Relaxed surfaces of MnTiN2 (P4/nmm)

Miller indices refer to the conventional cell with roughly a = 3.0 Å, c = 8.4 Å. A slab's termination, or an adsorbate's site, needn't be the most stable one. Unless it was free, the lattice is the bulk crystal's, which may come from another functional.

A (110) slab (12 Mn, 24 N and 12 Ti atoms), relaxed in RPBE:
48
Lattice="4.2564 0 0 0 8.4568 0 0 0 25.2962" pbc="T T F"
Mn 3.192 1.039 7.34
N 1.064 1.059 7.263
N 3.192 3.169 7.322
N 1.064 5.288 7.322
Mn 1.064 7.418 7.34
N 3.192 7.397 7.263
Ti 1.064 3.096 7.468
Ti 3.192 5.36 7.468
Mn 1.064 0.986 9.409
Mn 3.192 7.471 9.409
N 3.192 1.024 9.521
N 1.064 3.141 9.452
Ti 3.192 3.058 9.494
N 3.192 5.316 9.452
Ti 1.064 5.399 9.494
N 1.064 7.433 9.521
N 1.064 1.02 11.637
Mn 3.192 1.054 11.601
Ti 1.064 3.106 11.579
N 3.192 3.162 11.605
N 1.064 5.295 11.605
Ti 3.192 5.351 11.579
Mn 1.064 7.402 11.601
N 3.192 7.437 11.637
N 3.192 1.02 13.659
Mn 1.064 1.055 13.696
Ti 3.192 3.107 13.717
N 1.064 3.162 13.691
N 3.192 5.295 13.691
Ti 1.064 5.35 13.717
N 1.064 7.437 13.659
Mn 3.192 7.402 13.696
N 1.064 1.024 15.776
Ti 1.064 3.059 15.802
N 3.192 3.141 15.844
N 1.064 5.316 15.844
Ti 3.192 5.398 15.802
N 3.192 7.433 15.776
Mn 3.192 0.986 15.887
Mn 1.064 7.471 15.887
Ti 3.192 3.097 17.828
Ti 1.064 5.36 17.828
Mn 1.064 1.04 17.955
N 3.192 1.06 18.033
N 1.064 3.169 17.975
N 3.192 5.287 17.975
N 1.064 7.397 18.033
Mn 3.192 7.417 17.955

A (110) slab with H added as an adsorbate (1 H, 24 Mn, 48 N and 24 Ti atoms, net moment 0.4 μB), relaxed in RPBE with the first 48 atoms held:
97
Lattice="-8.5128 0 0 -4.2564 -8.4568 0 0 0 25.2962" pbc="T T F"
N -11.705 -7.397 6.013
N -7.449 -7.397 6.013
N -5.321 -1.059 6.013
N -1.064 -1.059 6.013
Mn -9.577 -7.418 6.09
Mn -5.321 -7.418 6.09
N -9.577 -5.288 6.072
N -5.321 -5.288 6.072
N -7.449 -3.169 6.072
N -3.192 -3.169 6.072
Mn -7.449 -1.039 6.09
Mn -3.192 -1.039 6.09
Ti -7.449 -5.36 6.218
Ti -3.192 -5.36 6.218
Ti -9.577 -3.096 6.218
Ti -5.321 -3.096 6.218
Mn -11.705 -7.471 8.159
Mn -7.449 -7.471 8.159
Ti -9.577 -5.399 8.244
Ti -5.321 -5.399 8.244
N -7.449 -5.316 8.202
N -3.192 -5.316 8.202
N -9.577 -3.141 8.202
Ti -7.449 -3.058 8.244
N -5.321 -3.141 8.202
Ti -3.192 -3.058 8.244
Mn -5.321 -0.986 8.159
Mn -1.064 -0.986 8.159
N -9.577 -7.433 8.271
N -5.321 -7.433 8.271
N -7.449 -1.024 8.271
N -3.192 -1.024 8.271
Ti -7.449 -5.351 10.329
Ti -3.192 -5.351 10.329
Ti -9.577 -3.106 10.329
Ti -5.321 -3.106 10.329
N -11.705 -7.437 10.387
Mn -9.577 -7.402 10.351
N -7.449 -7.437 10.387
Mn -5.321 -7.402 10.351
N -9.577 -5.295 10.355
N -5.321 -5.295 10.355
N -7.449 -3.162 10.355
N -3.192 -3.162 10.355
Mn -7.449 -1.054 10.351
Mn -3.192 -1.054 10.351
N -5.321 -1.02 10.387
N -1.064 -1.02 10.387
N -9.573 -7.437 12.417
Mn -7.449 -7.407 12.432
N -5.324 -7.437 12.417
N -7.449 -5.292 12.444
N -3.192 -5.303 12.439
N -9.578 -3.165 12.448
N -5.32 -3.165 12.448
Mn -5.336 -1.052 12.447
Mn -1.048 -1.052 12.447
N -7.449 -1.022 12.406
N -3.192 -1.027 12.383
Mn -11.705 -7.414 12.465
Ti -9.572 -5.357 12.471
Ti -5.325 -5.357 12.471
Ti -7.449 -3.103 12.478
Ti -3.192 -3.133 12.474
Mn -3.192 -1.028 14.397
N -11.705 -7.409 14.535
Ti -3.192 -5.358 14.549
N -5.282 -1.021 14.542
N -1.102 -1.021 14.542
N -7.449 -7.467 14.595
Ti -7.449 -5.404 14.551
N -9.573 -5.316 14.598
N -5.324 -5.316 14.598
N -7.449 -3.153 14.596
N -3.192 -3.129 14.619
Ti -9.587 -3.046 14.564
Ti -5.31 -3.046 14.564
Mn -9.559 -7.468 14.664
Mn -5.339 -7.468 14.664
Mn -7.449 -0.97 14.681
Ti -9.558 -5.34 16.583
Ti -5.34 -5.34 16.583
Ti -3.192 -3.196 16.597
Ti -7.449 -3.121 16.575
Mn -11.705 -7.375 16.686
Mn -7.449 -7.36 16.713
N -9.575 -3.168 16.73
N -5.323 -3.168 16.73
Mn -5.34 -1.029 16.741
Mn -1.044 -1.029 16.741
N -9.578 -7.394 16.78
N -5.319 -7.394 16.78
N -7.449 -5.265 16.752
N -3.192 -5.248 16.756
N -7.449 -1.055 16.782
N -3.192 -1.069 17.301
H -3.192 -1.028 18.335

A (110) slab with OH added as an adsorbate (1 H, 24 Mn, 48 N, 1 O and 24 Ti atoms, net moment 0.3 μB), relaxed in RPBE with the first 48 atoms held:
98
Lattice="-8.5128 0 0 -4.2564 -8.4568 0 0 0 25.2962" pbc="T T F"
N -11.705 -7.397 6.013
N -7.449 -7.397 6.013
N -5.321 -1.059 6.013
N -1.064 -1.059 6.013
Mn -9.577 -7.418 6.09
Mn -5.321 -7.418 6.09
N -9.577 -5.288 6.072
N -5.321 -5.288 6.072
N -7.449 -3.169 6.072
N -3.192 -3.169 6.072
Mn -7.449 -1.039 6.09
Mn -3.192 -1.039 6.09
Ti -7.449 -5.36 6.218
Ti -3.192 -5.36 6.218
Ti -9.577 -3.096 6.218
Ti -5.321 -3.096 6.218
Mn -11.705 -7.471 8.159
Mn -7.449 -7.471 8.159
Ti -9.577 -5.399 8.244
Ti -5.321 -5.399 8.244
N -7.449 -5.316 8.202
N -3.192 -5.316 8.202
N -9.577 -3.141 8.202
Ti -7.449 -3.058 8.244
N -5.321 -3.141 8.202
Ti -3.192 -3.058 8.244
Mn -5.321 -0.986 8.159
Mn -1.064 -0.986 8.159
N -9.577 -7.433 8.271
N -5.321 -7.433 8.271
N -7.449 -1.024 8.271
N -3.192 -1.024 8.271
Ti -7.449 -5.351 10.329
Ti -3.192 -5.351 10.329
Ti -9.577 -3.106 10.329
Ti -5.321 -3.106 10.329
N -11.705 -7.437 10.387
Mn -9.577 -7.402 10.351
N -7.449 -7.437 10.387
Mn -5.321 -7.402 10.351
N -9.577 -5.295 10.355
N -5.321 -5.295 10.355
N -7.449 -3.162 10.355
N -3.192 -3.162 10.355
Mn -7.449 -1.054 10.351
Mn -3.192 -1.054 10.351
N -5.321 -1.02 10.387
N -1.064 -1.02 10.387
Mn -11.705 -7.426 12.448
N -9.568 -7.434 12.417
N -5.329 -7.434 12.417
N -7.449 -5.286 12.444
N -3.192 -5.289 12.442
Ti -3.192 -3.091 12.422
N -7.449 -1.033 12.428
N -3.192 -1.014 12.387
Mn -7.449 -7.387 12.452
Ti -9.581 -5.344 12.462
Ti -5.317 -5.344 12.462
N -9.579 -3.162 12.451
N -5.318 -3.162 12.451
Ti -7.449 -3.106 12.464
Mn -5.295 -1.057 12.454
Mn -1.089 -1.057 12.454
N -11.705 -7.413 14.519
N -7.449 -7.445 14.522
N -5.3 -1.029 14.536
N -1.085 -1.029 14.536
Mn -9.566 -7.465 14.621
Mn -5.332 -7.465 14.621
Ti -7.449 -5.397 14.551
Ti -3.192 -5.35 14.572
N -9.574 -5.309 14.596
N -5.323 -5.309 14.596
N -7.449 -3.157 14.607
Ti -9.667 -3.073 14.554
Ti -5.23 -3.073 14.554
N -3.192 -3.143 14.591
Mn -7.449 -0.977 14.618
Mn -3.192 -1.035 14.723
Ti -9.593 -5.357 16.58
Ti -5.305 -5.357 16.58
Ti -7.449 -3.116 16.555
Mn -11.705 -7.431 16.704
Mn -7.449 -7.402 16.713
N -7.449 -5.272 16.722
N -3.192 -5.311 16.69
N -9.57 -3.166 16.694
N -5.328 -3.166 16.694
Mn -5.333 -1.035 16.671
Mn -1.052 -1.035 16.671
N -9.579 -7.392 16.776
N -5.318 -7.392 16.776
N -7.449 -1.063 16.76
N -3.192 -1.05 16.804
Ti -3.192 -3.058 17.049
O -3.192 -3.216 18.902
H -3.192 -2.442 19.485

A (110) slab (24 Mn, 48 N and 24 Ti atoms), relaxed in RPBE with the first 48 atoms held:
96
Lattice="-8.5128 0 0 -4.2564 -8.4568 0 0 0 25.2962" pbc="T T F"
N -11.705 -7.397 6.013
N -7.449 -7.397 6.013
N -5.321 -1.059 6.013
N -1.064 -1.059 6.013
Mn -9.577 -7.418 6.09
Mn -5.321 -7.418 6.09
N -9.577 -5.288 6.072
N -5.321 -5.288 6.072
N -7.449 -3.169 6.072
N -3.192 -3.169 6.072
Mn -7.449 -1.039 6.09
Mn -3.192 -1.039 6.09
Ti -7.449 -5.36 6.218
Ti -3.192 -5.36 6.218
Ti -9.577 -3.096 6.218
Ti -5.321 -3.096 6.218
Mn -11.705 -7.471 8.159
Mn -7.449 -7.471 8.159
Ti -9.577 -5.399 8.244
Ti -5.321 -5.399 8.244
N -7.449 -5.316 8.202
N -3.192 -5.316 8.202
N -9.577 -3.141 8.202
Ti -7.449 -3.058 8.244
N -5.321 -3.141 8.202
Ti -3.192 -3.058 8.244
Mn -5.321 -0.986 8.159
Mn -1.064 -0.986 8.159
N -9.577 -7.433 8.271
N -5.321 -7.433 8.271
N -7.449 -1.024 8.271
N -3.192 -1.024 8.271
Ti -7.449 -5.351 10.329
Ti -3.192 -5.351 10.329
Ti -9.577 -3.106 10.329
Ti -5.321 -3.106 10.329
N -11.705 -7.437 10.387
Mn -9.577 -7.402 10.351
N -7.449 -7.437 10.387
Mn -5.321 -7.402 10.351
N -9.577 -5.295 10.355
N -5.321 -5.295 10.355
N -7.449 -3.162 10.355
N -3.192 -3.162 10.355
Mn -7.449 -1.054 10.351
Mn -3.192 -1.054 10.351
N -5.321 -1.02 10.387
N -1.064 -1.02 10.387
Mn -11.705 -7.409 12.446
N -9.576 -7.435 12.411
Mn -7.449 -7.398 12.448
N -5.321 -7.435 12.411
N -7.449 -5.292 12.442
N -3.192 -5.296 12.443
N -9.577 -3.162 12.442
N -5.321 -3.162 12.442
Mn -5.315 -1.054 12.449
Mn -1.07 -1.054 12.449
N -7.449 -1.024 12.415
N -3.192 -1.019 12.406
Ti -9.576 -5.351 12.471
Ti -5.322 -5.351 12.471
Ti -7.449 -3.107 12.467
Ti -3.192 -3.104 12.472
N -11.705 -7.43 14.528
N -7.449 -7.433 14.524
N -5.317 -1.021 14.526
N -1.067 -1.021 14.526
Mn -9.578 -7.461 14.637
Mn -5.319 -7.461 14.637
Ti -7.449 -5.395 14.554
Ti -3.192 -5.387 14.554
N -9.576 -5.312 14.596
N -5.321 -5.312 14.596
Ti -9.583 -3.063 14.554
N -7.449 -3.139 14.596
Ti -5.315 -3.063 14.554
N -3.192 -3.141 14.595
Mn -7.449 -0.986 14.631
Mn -3.192 -0.991 14.642
Ti -9.574 -5.356 16.581
Ti -5.323 -5.356 16.581
Ti -7.449 -3.092 16.58
Ti -3.192 -3.098 16.583
Mn -11.705 -7.417 16.704
Mn -7.449 -7.418 16.706
N -7.449 -5.288 16.728
N -3.192 -5.286 16.729
N -9.575 -3.167 16.729
N -5.323 -3.167 16.729
Mn -5.32 -1.037 16.703
Mn -1.064 -1.037 16.703
N -9.577 -7.396 16.778
N -5.32 -7.396 16.778
N -7.449 -1.059 16.782
N -3.192 -1.057 16.784
